Relaxed surfaces of Rb4Hf4Ge3O16 (R3m)

Miller indices refer to the conventional cell with roughly a = 11.7 Å, c = 14.3 Å. A slab's termination, or an adsorbate's site, needn't be the most stable one. Unless it was free, the lattice is the bulk crystal's, which may come from another functional.

A (10-11) slab (6 Ge, 8 Hf, 32 O and 8 Rb atoms), relaxed in r2SCAN with the first 21 atoms held:
54
Lattice="8.3325 0 0 -0.1321 8.3315 0 0 0 32.5609" pbc="T T F"
Ge 3.954 0.291 13.15
Ge 7.973 4.373 13.15
O 7.158 1.156 14.002
O 0.591 7.619 14.075
O 2.99 1.341 14.184
O 0.716 3.437 14.16
O 6.907 5.32 14.184
O 4.775 7.561 14.16
Hf 0.939 1.412 14.254
Hf 6.804 7.37 14.254
Rb 2.645 5.598 14.398
Rb 5.646 2.644 15.468
O 0.716 1.349 16.28
O 6.863 7.594 16.28
Ge 7.973 0.354 17.233
O 6.907 1.403 18.163
O 0.512 7.697 18.28
Rb 2.645 1.621 18.437
Rb 6.621 5.661 18.437
Hf 6.804 1.505 20.212
Hf 0.661 7.551 20.299
O 6.04 6.557 9.224
Rb 7.833 4.417 9.533
Rb 3.838 8.271 9.569
O 6.876 1.017 9.944
O 0.482 7.302 9.971
Ge 7.072 7.614 10.026
Hf 6.932 1.478 11.947
O 7.028 3.457 12.003
Hf 0.893 7.422 11.984
O 6.996 7.565 11.955
O 0.695 1.159 12.132
O 4.929 1.263 12.092
O 2.873 7.56 12.11
O 0.685 5.414 12.199
O 4.75 1.286 20.34
O 6.798 3.527 20.32
O 0.501 1.245 20.358
O 0.436 5.503 20.406
O 6.773 7.614 20.369
O 2.653 7.655 20.463
Ge 7.791 4.459 21.437
Ge 3.773 0.389 21.496
O 6.913 1.2 22.293
Hf 6.591 7.458 22.305
Rb 2.798 5.239 22.369
O 0.334 7.663 22.362
O 2.778 1.421 22.462
O 0.472 3.497 22.456
O 6.713 5.423 22.461
O 4.586 7.609 22.491
Hf 0.737 1.444 22.79
Rb 6.603 3.05 24.528
O 0.376 1.478 24.591

A (10-11) slab (6 Ge, 8 Hf, 32 O and 8 Rb atoms), relaxed in r2SCAN with the first 24 atoms held:
54
Lattice="8.3325 0 0 -0.1321 8.3315 0 0 0 31.6301" pbc="T T F"
O 0.591 7.619 12.193
O 2.99 1.341 12.301
O 0.716 3.437 12.277
O 6.907 5.32 12.301
O 4.775 7.561 12.277
Hf 0.939 1.412 12.371
Hf 6.804 7.37 12.371
Rb 2.645 5.598 12.516
Rb 5.646 2.644 13.585
O 0.716 1.349 14.398
O 6.863 7.594 14.398
Ge 7.973 0.354 15.35
O 6.907 1.403 16.28
O 0.512 7.697 16.397
Rb 2.645 1.621 16.554
Rb 6.621 5.661 16.554
Hf 6.804 1.505 18.329
Hf 0.661 7.551 18.416
O 4.775 1.413 18.521
O 6.863 3.534 18.521
O 0.591 1.33 18.581
O 0.512 5.535 18.593
O 2.674 7.732 18.593
O 6.88 7.719 18.581
O 7.641 0.68 8.11
O 0.228 7.977 8.152
Rb 2.445 1.787 8.397
Rb 6.453 5.859 8.397
Hf 6.974 1.337 10.01
O 4.917 1.242 10.107
O 7.037 3.396 10.107
Hf 0.774 7.439 10.116
O 0.624 5.413 10.21
O 2.798 7.621 10.21
O 0.747 1.212 10.305
O 7.001 7.565 10.305
Ge 3.96 0.294 11.251
Ge 7.969 4.367 11.251
O 7.146 1.168 12.061
Ge 3.814 0.416 19.605
Ge 7.845 4.511 19.605
O 7.005 1.306 20.431
O 0.452 7.756 20.5
O 2.834 1.479 20.594
O 0.572 3.576 20.626
O 6.766 5.474 20.594
O 4.634 7.703 20.626
Hf 0.785 1.549 20.749
Hf 6.664 7.522 20.749
Rb 2.353 5.885 21.197
Rb 5.297 2.987 21.596
O 0.571 1.364 22.731
O 6.846 7.739 22.731
Ge 8.035 0.293 23.852

A (0001) slab (9 Ge, 12 Hf, 48 O and 12 Rb atoms), relaxed in r2SCAN with the first 34 atoms held:
81
Lattice="11.6902 0 0 -5.8451 10.124 0 0 0 30.4765" pbc="T T F"
Rb 0 6.749 12.679
O 4.482 2.588 12.836
O 7.208 2.588 12.836
O 5.845 4.948 12.836
O -2.792 5.137 12.754
O 2.792 5.137 12.754
O 0 9.973 12.754
Hf 5.845 1.452 14.037
Hf 4.18 4.336 14.037
Hf 7.51 4.336 14.037
O 5.845 3.375 14.986
O 4.357 0.825 15.283
O 7.333 0.825 15.283
O 1.541 0.89 15.317
O 10.149 0.89 15.317
O 2.893 3.361 15.283
O 8.797 3.361 15.283
O 4.381 5.938 15.283
O 7.309 5.938 15.283
O 5.845 8.344 15.317
Rb 0 3.477 15.535
Rb -2.834 8.385 15.535
Rb 2.834 8.385 15.535
Ge 2.981 1.721 15.881
Ge 8.709 1.721 15.881
Ge 5.845 6.682 15.881
Hf 0 0 16.293
O 3.053 1.763 17.64
O 8.637 1.763 17.64
Rb 5.845 3.375 17.565
O 5.845 6.599 17.64
O 0 1.573 17.723
O -4.482 9.337 17.723
O 4.482 9.337 17.723
O -1.458 5.908 8.145
O 1.458 5.908 8.145
O 0 8.433 8.145
Hf 0 4.982 9.121
Hf -1.53 7.633 9.121
Hf 1.53 7.633 9.121
O 0 6.749 10.153
O -1.441 4.201 10.424
O 1.441 4.201 10.424
O -2.928 6.776 10.424
O 2.928 6.776 10.424
O -1.487 9.271 10.424
O 1.487 9.271 10.424
O 5.845 1.582 10.453
O 4.292 4.271 10.453
O 7.398 4.271 10.453
Rb 2.809 1.622 10.846
Rb 8.882 1.622 10.846
Rb 5.845 6.881 10.846
Ge -2.845 5.107 10.979
Ge 2.845 5.107 10.979
Ge 0 10.034 10.979
Hf 5.845 3.375 11.384
O 0 4.954 18.505
O -1.555 7.647 18.505
O 1.555 7.647 18.505
Hf 1.683 0.972 18.891
Hf 10.007 0.972 18.891
Hf 5.845 8.18 18.891
Hf 0 6.749 19.589
Ge 0 3.753 19.817
Ge -2.595 8.248 19.817
Ge 2.595 8.248 19.817
O 0 0 19.875
O -1.42 2.711 20.018
O 1.42 2.711 20.018
O -4.207 7.539 20.018
O 4.207 7.539 20.018
O -2.787 9.998 20.018
O 2.787 9.998 20.018
Rb -2.877 5.088 20.888
Rb 2.877 5.088 20.888
Rb 0 10.072 20.888
O 0 5.073 21.007
O -1.451 7.587 21.007
O 1.451 7.587 21.007
Rb 0 0 22.323
